Relaxed structures: amorphous Hf80Y20 oxide

A learned potential made each cell by melting and quenching, and DFT then relaxed it at 0 K.

A cell of the glass, with its volume free (Hf27O63Y6), relaxed in r2SCAN+rVV10:
96
Lattice="10.7726 0 0 0 10.7726 0 0 0 10.7726" pbc="T T T"
Hf 9.088 6.466 0.023
Hf 9.958 0.913 0.265
O 3.031 8.357 0.286
O 0.93 2.098 0.413
O 4.702 4.924 0.4
O 7.035 6.957 0.393
O 8.484 2.066 1.145
O 10.086 7.887 1.112
O 7.239 4.238 1.185
O 9.758 4.889 1.241
O 0.703 10.387 1.227
O 3.915 10.742 1.195
Hf 4.794 3.197 1.396
Hf 2.302 1.024 1.506
O 1.997 6.3 1.545
O 5.875 1.464 1.562
Hf 4.62 8.906 1.577
O 8.898 10.464 1.637
Y 1.135 4.299 1.682
Hf 6.126 5.87 1.789
O 4.397 6.894 1.961
O 2.96 2.895 2.187
O 6.429 9.338 2.434
Hf 7.323 0.563 2.523
Hf 10.228 9.237 2.542
Hf 8.692 3.569 2.579
O 5.482 4.216 2.973
O 10.619 2.947 3.11
O 3.333 8.876 3.114
O 1.929 0.608 3.472
O 6.736 6.68 3.511
Hf 2.849 6.775 3.503
O 7.898 2.017 3.776
O 1.586 5.244 3.88
O 9.067 8.213 3.882
O 0.823 8.75 3.922
O 8.554 4.694 4.222
Hf 7.103 8.526 4.207
O 9.794 0.002 4.252
Hf 0.466 1.538 4.502
O 6.871 10.594 4.464
Hf 2.617 9.783 4.743
O 4.227 5.839 4.811
Y 6.425 4.962 4.997
Y 10.602 4.664 5.105
O 2.66 7.793 5.297
O 4.035 0.174 5.465
O 1.406 2.919 5.474
O 5.549 8.334 5.461
Hf 8.348 0.743 5.553
Hf 10.323 8.663 5.572
O 9.652 2.401 5.706
O 5.351 3.323 5.813
Y 3.246 3.921 5.784
O 10.566 6.723 5.942
O 1.019 10.563 5.914
O 8.452 9.321 6.175
Hf 4.147 6.978 6.56
Hf 5.391 10.049 6.576
O 6.874 0.625 6.994
O 2.592 5.699 7.015
O 6.035 6.122 7.065
O 3.77 8.871 7.229
O 9.468 0.555 7.419
O 10.698 4.547 7.431
O 0.277 8.611 7.579
Y 5.692 2.423 7.696
Hf 9.811 2.769 7.733
Hf 0.792 6.458 7.772
O 3.552 3.128 7.902
Hf 0.662 10.646 7.933
O 7.825 3.115 7.978
O 6.402 8.853 8.04
O 0.922 1.87 8.247
O 4.71 0.26 8.516
Hf 8.168 9.88 8.468
Hf 6.682 6.962 8.884
O 2.214 7.331 9.05
Hf 3.799 9.024 9.213
O 4.686 7.039 9.271
O 8.441 8.013 9.254
O 2.077 10.165 9.259
Hf 2.325 2.824 9.373
O 7.935 5.295 9.469
O 10.638 6.536 9.575
O 10.116 10.253 9.592
O 9.586 2.47 9.727
O 7.415 0.327 9.861
O 5.949 2.664 9.971
Hf 7.805 3.366 10.127
O 2.068 4.587 10.233
Y 0.813 8.549 10.346
Hf 5.423 0.629 10.396
O 5.387 9.369 10.495
O 3.599 1.96 10.64
Hf 3.21 6.259 10.672

A cell of the glass, with its volume free (Hf28O65Y6), relaxed in r2SCAN+rVV10:
99
Lattice="10.7305 0 0 0 10.7305 0 0 0 10.7305" pbc="T T T"
O 8.009 5.832 0.055
O 0.675 7.25 0.119
Hf 10.441 9.131 0.171
O 8.481 9.674 0.181
O 6.537 3.734 0.44
Hf 5.862 5.862 0.447
O 6.475 7.746 0.81
O 6.053 10.316 0.829
O 3.01 0.057 0.851
O 10.643 0.337 1.005
O 9.377 3.651 1.006
O 4.141 4.312 1.16
O 4.837 1.877 1.252
Y 9.985 5.85 1.297
O 2.112 2.653 1.378
Hf 9.186 1.703 1.623
O 9.49 8.185 1.923
Hf 7.477 9.185 1.924
O 7.214 1.842 2.042
Hf 1.517 0.77 2.139
O 1.298 9.08 2.092
Hf 4.565 0.004 2.171
Hf 5.938 3.419 2.429
O 6.282 5.426 2.395
O 1.3 5.83 2.548
Hf 2.691 4.305 2.564
O 4.081 8.731 2.56
O 0.003 2.237 2.797
O 8.743 10.557 2.965
Hf 2.384 7.634 3.161
O 9.358 5.769 3.366
O 3.643 6.006 3.42
O 3.276 0.888 3.515
O 7.058 7.867 3.451
Hf 10.326 9.252 3.503
O 6.062 10.218 3.517
O 4.327 3.514 3.827
Hf 7.481 5.909 3.939
O 0.672 0.168 3.993
O 7.162 3.821 4.15
O 1.822 3.412 4.271
Hf 5.311 8.481 4.385
O 0.864 7.916 4.502
Hf 0.2 2.092 4.779
O 8.987 1.83 5.023
Y 0.095 5.744 5.008
O 3.364 8.269 4.965
O 9.082 8.837 5.028
Y 7.674 0.064 5.087
O 5.774 6.521 5.123
Hf 3.299 2.146 5.175
Hf 3.96 5.392 5.344
O 2.17 6.053 5.787
O 10.358 3.79 5.907
O 8.251 5.654 5.874
Hf 8.152 3.501 5.978
O 5.827 9.471 6.071
O 1.612 1.636 6.261
O 3.78 3.705 6.438
O 4.494 1.257 6.546
Hf 2.011 8.123 6.514
O 7.04 1.792 6.629
O 6.362 4.266 6.861
O 0.055 6.956 6.948
O 0.576 9.525 6.873
Hf 9.436 8.607 7.011
Hf 6.498 6.249 7.122
O 4.416 6.434 7.09
O 8.596 10.392 7.066
O 3.049 9.845 7.414
O 7.633 7.792 7.572
Hf 5.245 2.797 7.71
Hf 5.013 10.314 7.734
O 8.887 3.333 7.989
Hf 1.415 0.287 8.087
Y 0.453 3.36 8.095
O 10.378 1.223 8.218
Hf 8.334 1.274 8.242
O 2.302 7.488 8.489
O 1.81 5.009 8.721
O 6.792 0.022 8.922
Hf 3.652 5.843 8.858
O 6.794 2.69 9.017
Hf 0.434 6.576 8.971
O 2.006 2.007 9.145
O 5.974 6.038 9.085
O 9.773 8.252 9.097
O 4.908 8.888 9.114
O 4.214 3.887 9.175
O 4.645 1.295 9.312
O 10.127 4.957 9.512
Y 7.112 8.555 9.596
O 1.259 9.825 9.697
Hf 8.298 3.975 10.032
Y 3.116 8.762 10.349
O 8.489 1.675 10.378
Hf 3.414 2.543 10.509
Hf 6.404 1.416 10.639
O 3.912 6.682 10.652
